Relaxed crystal structures

LaCo2 (R3m), relaxed in r2SCAN:
{"group": "R3m", "cell": {"a": 4.972, "c": 14.075}, "sites": [["La", "3a", 0, 0, 0], ["La", "3a", 0, 0, 0.2405], ["Co", "3a", 0, 0, 0.6148], ["Co", "9b", 0.1674, 0.8326, 0.4526]]}

Hf2Co7 (C2/m), no spin, relaxed in r2SCAN:
{"group": "C2/m", "cell": {"a": 4.585, "b": 8.094, "c": 6.155, "beta": 106.36}, "sites": [["Hf", "4i", 0.1011, 0, 0.7679], ["Co", "2d", 0, 0.5, 0.5], ["Co", "4f", 0.25, 0.25, 0.5], ["Co", "8j", 0.1229, 0.3295, 0.845]]}

La2Co5 (R-3m), relaxed in r2SCAN:
{"group": "R-3m", "cell": {"a": 4.049, "c": 27.939}, "sites": [["La", "6c", 0, 0, 0.0748], ["Co", "3b", 0, 0, 0.5], ["Co", "6c", 0, 0, 0.1769], ["Co", "6c", 0, 0, 0.3334]]}
